Relaxed structures from a DFT study of the reaction Hf-N-H* + SiH2Cl2 → Hf-N-SiH2Cl* + HCl (next cycle's ligand exchange; following N-H* + HfCl4 → N-HfCl3* + HCl and then N-HfCl3* + NH3 → N-HfCl2(NH2)* + HCl and then N-HfCl2(NH2)* + NH3 → N-HfCl(NH2)2* + HCl and then N-HfCl(NH2)2* + NH3 → N-Hf(NH2)3* + HCl; the grafted Hf is bonded to one N and two NH2 of the surface) on β-Si3N4(0001) with 6.0 NH2 and 6.0 NH per nm²

They can include metastable forms and reference structures, such as a clean host or a free molecule. Learned potentials proposed many of the starting structures, and made any amorphous part.

A slab (ClH51HfN72Si46), relaxed in r2SCAN+rVV10 with the first 60 atoms held:
171
Lattice="13.1581 0 0 -6.5791 11.3953 0 0 0 25" pbc="T T F"
H 10.907 0.976 6
H 6.859 1.361 6
H 1.971 1.461 6
H 4.328 4.775 6
H 0.28 5.159 6
H 8.55 5.26 6
H -2.251 8.573 6
H 6.859 8.958 6
H 1.971 9.058 6
H 4.546 1.866 6.36
H -0.657 2.727 6.36
H 9.268 3.005 6.359
H -2.033 5.664 6.36
H 5.922 6.525 6.36
H 2.69 6.803 6.359
H 4.546 9.463 6.36
H -0.657 10.323 6.36
H -3.89 10.602 6.359
N 8.772 0 7.197
Si 10.487 0.212 7.197
Si 7.731 1.378 7.197
Si 1.52 2.207 7.197
N -0.203 2.392 7.197
N 4.609 2.426 7.197
N 8.752 2.779 7.197
N 2.193 3.798 7.197
Si 3.908 4.011 7.197
Si 1.152 5.177 7.197
Si 8.099 6.006 7.197
N -1.97 6.225 7.197
N 6.376 6.19 7.197
N 2.173 6.577 7.197
N -4.386 7.597 7.197
Si -2.672 7.809 7.197
Si 7.731 8.975 7.197
Si 1.52 9.804 7.197
N -0.203 9.989 7.197
N 4.609 10.023 7.197
N -4.406 10.375 7.197
N 4.386 0 8.649
N 10.985 1.02 8.649
N 1.97 1.372 8.649
N 6.782 1.406 8.649
Si 5.059 1.591 8.649
Si -1.152 2.42 8.649
Si 9.251 3.586 8.649
N -2.193 3.798 8.649
N 4.406 4.818 8.649
N 0.203 5.205 8.649
N 8.549 5.171 8.649
Si -1.52 5.39 8.649
Si 5.427 6.218 8.649
Si 2.672 7.384 8.649
N 4.386 7.597 8.649
N -2.173 8.617 8.649
N 1.97 8.969 8.649
N 6.782 9.003 8.649
Si 5.059 9.188 8.649
Si -1.152 10.017 8.649
Si -3.908 11.183 8.649
N 8.771 0.001 10.121
Si 10.49 0.205 10.1
Si 7.736 1.388 10.106
Si 1.511 2.205 10.106
N -0.217 2.388 10.101
N 4.613 2.414 10.1
N 8.765 2.789 10.093
N 2.188 3.798 10.12
Si 3.908 3.999 10.098
Si 1.158 5.187 10.1
Si 8.084 6.006 10.097
N -1.958 6.218 10.101
N 6.359 6.182 10.095
N 2.179 6.589 10.093
N 8.772 7.593 10.114
Si -2.668 7.805 10.096
Si 7.735 8.979 10.093
Si 1.501 9.807 10.089
N -0.223 9.983 10.117
N 4.611 10.014 10.091
N -4.401 10.381 10.096
Si 9.263 3.605 11.545
N 4.385 4.811 11.548
N 8.533 5.169 11.547
Si 2.669 7.4 11.549
N 1.984 8.981 11.53
N 6.773 8.963 11.527
Si 5.067 9.175 11.538
N 10.986 1.008 11.556
N 1.978 1.383 11.562
N 6.796 1.406 11.566
Si 5.071 1.573 11.555
Si -1.153 2.407 11.569
N 0.221 5.232 11.559
Si -1.496 5.402 11.569
Si 5.409 6.198 11.552
N -2.203 8.62 11.553
Si -1.145 10.002 11.623
Si -3.904 11.187 11.557
N -2.188 11.387 11.627
N -2.177 3.809 11.659
N 4.383 7.59 11.652
N 4.574 2.453 12.934
N 8.769 2.741 12.925
N 6.398 6.175 12.946
Si 1.491 9.837 12.945
N 4.569 10.061 12.917
N -4.452 10.327 12.93
Si 10.461 0.229 13.013
Si 7.729 1.389 13.027
Si 1.552 2.218 13.02
N -0.151 2.407 12.964
Si 3.907 4.016 13.016
Si 1.152 5.166 13.017
Si 8.095 5.987 13.006
N -1.998 6.28 12.962
N 2.179 6.543 12.956
Si -2.737 7.815 12.971
Si 7.695 8.958 12.992
N -0.194 9.945 13.037
N 8.756 0.003 13.139
N 2.203 3.81 13.132
N 8.725 7.581 13.112
H 9.52 2.693 13.611
H -0.483 3.112 13.624
H 2.972 6.426 13.59
H 6.062 6.852 13.63
H -2.39 5.642 13.655
H 4.412 9.438 13.698
H -4.577 10.992 13.708
H 4.933 2.017 13.778
H 1.782 7.968 14.321
H -2.877 9.629 14.266
N 10.865 1.1 14.44
N 1.934 1.298 14.441
N 4.33 4.892 14.442
N 0.172 5.073 14.437
N 8.688 5.202 14.427
N -2.358 8.755 14.414
N 6.716 8.918 14.421
N 6.824 1.512 14.499
N 1.771 8.98 14.46
H 11.823 1.343 14.633
H 8.444 4.235 14.576
H 5.3 5.115 14.604
H 6.206 9.771 14.612
H -0.368 5.897 14.665
H 2.882 1.296 14.793
H 6.705 2.464 14.826
H 2.546 9.255 15.047
H 1.286 1.371 15.212
H -2.839 8.339 15.21
H 7.271 8.692 15.238
Hf -0.386 9.636 15.205
H 7.211 0.93 15.252
H 10.328 0.897 15.271
H 3.863 4.588 15.285
H 0.704 4.79 15.25
H 8.599 5.741 15.278
H 5.075 0.606 15.634
N -1.805 11.077 15.933
H -1.248 7.187 16.311
N -0.59 7.952 16.367
N 0.915 10.692 16.495
H 1.894 10.504 16.677
Cl -4.28 9.599 17.149
H 0.008 7.793 17.168
Si -2.772 11.06 17.302
H 0.556 11.197 17.296
H 3.074 0.946 17.502
H -2.119 10.679 18.579

A slab (ClH51HfN72Si46), relaxed in r2SCAN+rVV10 with the first 60 atoms held:
171
Lattice="13.1581 0 0 -6.5791 11.3953 0 0 0 25" pbc="T T F"
H 10.907 0.976 6
H 6.859 1.361 6
H 1.971 1.461 6
H 4.328 4.775 6
H 0.28 5.159 6
H 8.55 5.26 6
H -2.251 8.573 6
H 6.859 8.958 6
H 1.971 9.058 6
H 4.546 1.866 6.36
H -0.657 2.727 6.36
H 9.268 3.005 6.359
H -2.033 5.664 6.36
H 5.922 6.525 6.36
H 2.69 6.803 6.359
H 4.546 9.463 6.36
H -0.657 10.323 6.36
H -3.89 10.602 6.359
N 8.772 0 7.197
Si 10.487 0.212 7.197
Si 7.731 1.378 7.197
Si 1.52 2.207 7.197
N -0.203 2.392 7.197
N 4.609 2.426 7.197
N 8.752 2.779 7.197
N 2.193 3.798 7.197
Si 3.908 4.011 7.197
Si 1.152 5.177 7.197
Si 8.099 6.006 7.197
N -1.97 6.225 7.197
N 6.376 6.19 7.197
N 2.173 6.577 7.197
N -4.386 7.597 7.197
Si -2.672 7.809 7.197
Si 7.731 8.975 7.197
Si 1.52 9.804 7.197
N -0.203 9.989 7.197
N 4.609 10.023 7.197
N -4.406 10.375 7.197
N 4.386 0 8.649
N 10.985 1.02 8.649
N 1.97 1.372 8.649
N 6.782 1.406 8.649
Si 5.059 1.591 8.649
Si -1.152 2.42 8.649
Si 9.251 3.586 8.649
N -2.193 3.798 8.649
N 4.406 4.818 8.649
N 0.203 5.205 8.649
N 8.549 5.171 8.649
Si -1.52 5.39 8.649
Si 5.427 6.218 8.649
Si 2.672 7.384 8.649
N 4.386 7.597 8.649
N -2.173 8.617 8.649
N 1.97 8.969 8.649
N 6.782 9.003 8.649
Si 5.059 9.188 8.649
Si -1.152 10.017 8.649
Si -3.908 11.183 8.649
N 8.771 0 10.114
Si 10.49 0.199 10.099
Si 7.737 1.387 10.094
Si 1.504 2.208 10.101
N -0.221 2.394 10.097
N 4.612 2.415 10.091
N 8.754 2.793 10.096
N 2.191 3.798 10.13
Si 3.911 4 10.101
Si 1.158 5.188 10.102
Si 8.088 6.006 10.103
N -1.961 6.213 10.096
N 6.362 6.19 10.096
N 2.186 6.585 10.095
N -4.383 7.596 10.129
Si -2.662 7.804 10.102
Si 7.74 8.984 10.101
Si 1.501 9.806 10.092
N -0.223 9.99 10.109
N 4.621 10.01 10.096
N -4.401 10.389 10.098
N 6.782 1.408 11.539
Si 5.066 1.583 11.548
N 1.987 8.975 11.53
N 4.38 0.004 11.648
N 10.987 0.999 11.552
N 1.95 1.379 11.559
Si -1.172 2.404 11.556
Si 9.231 3.595 11.564
N 4.412 4.801 11.556
N 0.213 5.218 11.558
N 8.529 5.175 11.56
Si -1.508 5.377 11.552
Si 5.422 6.203 11.559
Si 2.674 7.398 11.553
N -2.177 8.613 11.558
N 6.801 9.012 11.557
Si 5.081 9.18 11.551
Si -1.141 10.013 11.613
Si -3.908 11.2 11.555
N 10.953 3.793 11.653
N 4.394 7.593 11.656
N -0.174 2.41 12.941
N 4.561 2.452 12.937
N 8.716 2.718 12.945
N -2.018 6.243 12.935
N 6.423 6.213 12.945
N 2.167 6.54 12.948
N 4.584 10.057 12.934
N -4.405 10.326 12.944
Si 10.473 0.225 13.015
Si 7.711 1.328 12.99
Si 1.52 2.221 13.01
Si 3.897 4.028 13.018
Si 1.141 5.168 13.022
Si 8.117 6.007 13.025
Si -2.688 7.812 12.989
Si 7.72 8.963 13.026
Si 1.494 9.818 12.955
N -0.178 9.997 12.997
N 2.197 11.382 13.108
N 2.192 3.803 13.171
N -4.388 7.602 13.171
H 4.111 1.821 13.596
H 9.472 2.665 13.627
H -0.517 3.074 13.634
H -2.463 5.614 13.604
H 2.927 6.475 13.626
H 6.073 6.874 13.636
H 4.35 9.424 13.688
H -3.757 10.452 13.717
N 10.846 1.101 14.448
N 6.729 1.215 14.429
N 2.051 1.4 14.446
N 4.328 4.928 14.429
N 0.147 5.072 14.431
N 8.697 5.193 14.431
N 6.731 8.912 14.443
H 6.013 1.929 14.505
N -2.091 8.548 14.48
N 1.738 9.081 14.52
H 1.623 0.5 14.624
H 8.389 4.246 14.596
H 5.31 5.114 14.578
H -0.555 5.784 14.56
H 1.632 8.074 14.565
H 6.159 9.728 14.611
H 11.802 1.318 14.681
H -1.471 7.852 14.893
H 2.503 9.386 15.107
H 3.919 0.581 15.238
H -2.841 8.669 15.159
Hf -0.451 10.247 15.166
H 10.29 0.861 15.259
H 7.337 1.22 15.252
H 1.967 1.98 15.273
H 3.888 4.601 15.279
H 0.648 4.9 15.292
H 8.681 5.743 15.279
H 7.26 8.695 15.28
N -2.162 11.298 15.811
N 1.018 11.059 16.51
N -0.666 8.826 16.7
H -1.353 8.101 16.87
H 1.627 10.409 16.996
H 7.218 0.261 17.242
Cl -4.158 9.217 17.208
Si -2.977 10.988 17.248
H 2.574 0.635 17.521
H -0.146 8.945 17.558
H -2.126 10.799 18.437

A slab (ClH51HfN72Si46), relaxed in r2SCAN+rVV10 with the first 60 atoms held:
171
Lattice="13.1581 0 0 -6.5791 11.3953 0 0 0 25" pbc="T T F"
H 10.907 0.976 6
H 6.859 1.361 6
H 1.971 1.461 6
H 4.328 4.775 6
H 0.28 5.159 6
H 8.55 5.26 6
H -2.251 8.573 6
H 6.859 8.958 6
H 1.971 9.058 6
H 4.546 1.866 6.36
H -0.657 2.727 6.36
H 9.268 3.005 6.359
H -2.033 5.664 6.36
H 5.922 6.525 6.36
H 2.69 6.803 6.359
H 4.546 9.463 6.36
H -0.657 10.323 6.36
H -3.89 10.602 6.359
N 8.772 0 7.197
Si 10.487 0.212 7.197
Si 7.731 1.378 7.197
Si 1.52 2.207 7.197
N -0.203 2.392 7.197
N 4.609 2.426 7.197
N 8.752 2.779 7.197
N 2.193 3.798 7.197
Si 3.908 4.011 7.197
Si 1.152 5.177 7.197
Si 8.099 6.006 7.197
N -1.97 6.225 7.197
N 6.376 6.19 7.197
N 2.173 6.577 7.197
N -4.386 7.597 7.197
Si -2.672 7.809 7.197
Si 7.731 8.975 7.197
Si 1.52 9.804 7.197
N -0.203 9.989 7.197
N 4.609 10.023 7.197
N -4.406 10.375 7.197
N 4.386 0 8.649
N 10.985 1.02 8.649
N 1.97 1.372 8.649
N 6.782 1.406 8.649
Si 5.059 1.591 8.649
Si -1.152 2.42 8.649
Si 9.251 3.586 8.649
N -2.193 3.798 8.649
N 4.406 4.818 8.649
N 0.203 5.205 8.649
N 8.549 5.171 8.649
Si -1.52 5.39 8.649
Si 5.427 6.218 8.649
Si 2.672 7.384 8.649
N 4.386 7.597 8.649
N -2.173 8.617 8.649
N 1.97 8.969 8.649
N 6.782 9.003 8.649
Si 5.059 9.188 8.649
Si -1.152 10.017 8.649
Si -3.908 11.183 8.649
N 8.777 0.006 10.115
Si 10.497 0.206 10.1
Si 7.738 1.389 10.099
Si 1.51 2.211 10.107
N -0.217 2.405 10.099
N 4.618 2.414 10.1
N 8.758 2.795 10.103
N 2.191 3.801 10.125
Si 3.911 4 10.105
Si 1.154 5.188 10.107
Si 8.083 6.003 10.1
N -1.96 6.219 10.102
N 6.359 6.178 10.096
N 2.183 6.583 10.093
N 8.773 7.59 10.114
Si -2.67 7.803 10.092
Si 7.736 8.975 10.093
Si 1.511 9.811 10.083
N -0.215 9.994 10.098
N 4.616 10.012 10.093
N -4.404 10.383 10.098
N 11.008 1.017 11.547
N -2.206 8.641 11.536
N 6.777 8.948 11.525
N 2.01 8.98 11.511
Si 5.072 9.16 11.535
N 4.379 0.003 11.638
N 1.966 1.389 11.57
N 6.789 1.396 11.558
Si 5.066 1.582 11.559
Si -1.157 2.432 11.566
Si 9.238 3.603 11.571
N 4.413 4.785 11.565
N 0.213 5.233 11.566
N 8.528 5.175 11.558
Si -1.503 5.412 11.577
Si 5.416 6.189 11.561
Si 2.671 7.391 11.552
N 4.387 7.578 11.65
Si -1.144 10.019 11.583
Si -3.919 11.195 11.558
N -2.201 3.82 11.677
Si 1.525 9.828 12.925
N 4.613 10.054 12.919
N -4.489 10.355 12.94
Si 10.512 0.223 12.999
Si 7.745 1.32 12.992
Si 1.53 2.234 13.025
N 4.595 2.45 12.965
N -0.164 2.451 12.959
N 8.72 2.727 12.961
Si 3.903 4.025 13.044
Si 1.146 5.181 13.038
Si 8.105 6.007 13.015
N 6.411 6.184 12.95
N -2.008 6.31 12.968
N 2.157 6.564 12.956
Si -2.72 7.858 12.97
Si 7.687 8.96 12.997
N -0.157 9.975 12.953
N 2.201 3.816 13.143
N 8.744 7.605 13.129
N 2.238 11.386 13.082
H 9.489 2.668 13.63
H -0.472 3.178 13.611
H -2.452 5.677 13.636
H 2.903 6.529 13.65
H 4.329 1.811 13.709
H 6.036 6.81 13.659
H 4.452 9.437 13.704
H -4.738 11.038 13.673
H -3.051 9.666 14.183
N 10.907 1.107 14.424
N 1.863 1.297 14.45
N 0.14 5.081 14.428
N 8.71 5.214 14.423
N -2.363 8.916 14.359
N 6.733 8.918 14.441
N 6.855 1.111 14.512
N 4.309 4.914 14.456
H -0.542 5.824 14.498
N 1.78 9.166 14.508
H 11.867 1.391 14.557
H 6.083 1.761 14.622
H 8.419 4.263 14.59
H 1.616 8.175 14.647
H 2.809 1.057 14.749
H 5.273 5.084 14.693
H 6.24 9.764 14.69
H 2.569 9.45 15.069
Hf -0.522 10.089 15.057
H -2.658 8.457 15.218
H 7.241 8.57 15.244
H 10.485 0.794 15.286
H 7.499 1.286 15.28
H 1.36 1.647 15.257
H 3.736 4.76 15.275
H 0.633 5.03 15.318
H 8.701 5.757 15.276
N -2.094 11.386 15.673
H -0.803 7.443 16.093
H 4.728 0.811 16.22
N -0.482 8.389 16.245
H -2.888 10.973 16.155
N 0.642 10.475 16.986
H 1.554 10.916 17.035
H 2.232 8.593 17.135
Si 0.768 8.552 17.421
Cl 1.033 6.212 17.585
H 0.058 10.961 17.661
H 0.439 8.674 18.86

A slab (ClH51HfN72Si46), relaxed in r2SCAN+rVV10 with the first 60 atoms held:
171
Lattice="13.1581 0 0 -6.5791 11.3953 0 0 0 25" pbc="T T F"
H 10.907 0.976 6
H 6.859 1.361 6
H 1.971 1.461 6
H 4.328 4.775 6
H 0.28 5.159 6
H 8.55 5.26 6
H -2.251 8.573 6
H 6.859 8.958 6
H 1.971 9.058 6
H 4.546 1.866 6.36
H -0.657 2.727 6.36
H 9.268 3.005 6.359
H -2.033 5.664 6.36
H 5.922 6.525 6.36
H 2.69 6.803 6.359
H 4.546 9.463 6.36
H -0.657 10.323 6.36
H -3.89 10.602 6.359
N 8.772 0 7.197
Si 10.487 0.212 7.197
Si 7.731 1.378 7.197
Si 1.52 2.207 7.197
N -0.203 2.392 7.197
N 4.609 2.426 7.197
N 8.752 2.779 7.197
N 2.193 3.798 7.197
Si 3.908 4.011 7.197
Si 1.152 5.177 7.197
Si 8.099 6.006 7.197
N -1.97 6.225 7.197
N 6.376 6.19 7.197
N 2.173 6.577 7.197
N -4.386 7.597 7.197
Si -2.672 7.809 7.197
Si 7.731 8.975 7.197
Si 1.52 9.804 7.197
N -0.203 9.989 7.197
N 4.609 10.023 7.197
N -4.406 10.375 7.197
N 4.386 0 8.649
N 10.985 1.02 8.649
N 1.97 1.372 8.649
N 6.782 1.406 8.649
Si 5.059 1.591 8.649
Si -1.152 2.42 8.649
Si 9.251 3.586 8.649
N -2.193 3.798 8.649
N 4.406 4.818 8.649
N 0.203 5.205 8.649
N 8.549 5.171 8.649
Si -1.52 5.39 8.649
Si 5.427 6.218 8.649
Si 2.672 7.384 8.649
N 4.386 7.597 8.649
N -2.173 8.617 8.649
N 1.97 8.969 8.649
N 6.782 9.003 8.649
Si 5.059 9.188 8.649
Si -1.152 10.017 8.649
Si -3.908 11.183 8.649
N 8.769 -0.001 10.117
Si 10.487 0.202 10.098
Si 7.737 1.388 10.102
Si 1.507 2.207 10.104
N -0.219 2.39 10.097
N 4.615 2.41 10.096
N 8.762 2.789 10.09
N 2.189 3.798 10.128
Si 3.91 3.994 10.099
Si 1.158 5.189 10.102
Si 8.085 6.007 10.099
N -1.957 6.218 10.099
N 6.359 6.186 10.095
N 2.182 6.587 10.094
N -4.385 7.595 10.119
Si -2.666 7.805 10.1
Si 7.737 8.982 10.097
Si 1.498 9.806 10.09
N -0.227 9.984 10.122
N 4.615 10.013 10.09
N -4.399 10.387 10.1
Si 9.251 3.6 11.547
N 8.528 5.169 11.548
N 1.99 8.981 11.528
N 6.785 8.991 11.538
Si 5.07 9.18 11.541
N 10.983 1.004 11.55
N 1.962 1.384 11.562
N 6.794 1.411 11.554
Si 5.078 1.578 11.557
Si -1.167 2.406 11.556
N -2.189 3.804 11.647
N 4.399 4.801 11.551
N 0.218 5.227 11.561
Si -1.502 5.391 11.562
Si 5.411 6.199 11.552
Si 2.671 7.4 11.551
N -2.199 8.614 11.562
Si -1.142 9.997 11.635
Si -3.905 11.199 11.556
N 4.387 7.593 11.652
N -2.19 11.392 11.661
N -0.167 2.403 12.943
N 4.572 2.461 12.931
N 8.755 2.732 12.922
N 6.398 6.184 12.944
Si 1.498 9.834 12.946
N 4.57 10.064 12.92
N -4.452 10.33 12.928
Si 10.459 0.233 13.012
Si 7.713 1.378 13.029
Si 1.528 2.215 13.02
Si 3.898 4.024 13.016
Si 1.146 5.164 13.024
Si 8.092 5.984 13.01
N -2.021 6.256 12.953
N 2.181 6.534 12.951
Si -2.733 7.803 12.976
Si 7.695 8.953 13.008
N -0.186 9.916 13.04
N 8.758 0.004 13.13
N 8.727 7.58 13.127
N 2.195 3.8 13.174
H 4.246 1.824 13.649
H 9.494 2.705 13.622
H -0.513 3.065 13.637
H -2.445 5.614 13.624
H 2.967 6.43 13.595
H 6.059 6.856 13.63
H 4.359 9.43 13.68
H -4.079 10.727 13.781
N 10.864 1.097 14.443
N 4.322 4.923 14.431
N 0.144 5.088 14.428
N 8.67 5.186 14.429
H 1.801 8.001 14.4
N 6.709 8.897 14.426
N 2.038 1.397 14.471
N 6.784 1.385 14.458
N -2.289 8.608 14.483
N 1.807 9.017 14.471
H 8.375 4.231 14.578
H 5.301 5.113 14.589
H -0.477 5.873 14.564
H -2.909 9.403 14.628
H 6.16 9.724 14.613
H 11.821 1.318 14.662
H 6.195 2.178 14.66
H 1.461 0.635 14.803
H 2.574 9.323 15.053
H 2.19 2.034 15.241
H -2.543 7.985 15.247
Hf -0.355 9.732 15.226
H 4.581 0.478 15.343
H 10.303 0.909 15.261
H 7.217 0.98 15.288
H 3.863 4.619 15.279
H 0.657 4.901 15.28
H 8.58 5.73 15.277
H 7.234 8.651 15.256
N -1.866 11.063 15.937
H -0.96 7.216 16.414
N -0.475 8.1 16.477
N 0.947 10.733 16.551
H 1.894 10.47 16.794
Cl -4.572 9.906 17.121
H 0.125 8.065 17.291
Si -2.807 11.062 17.319
H 0.572 11.247 17.34
H 3.243 1.008 17.676
H -2.133 10.435 18.474
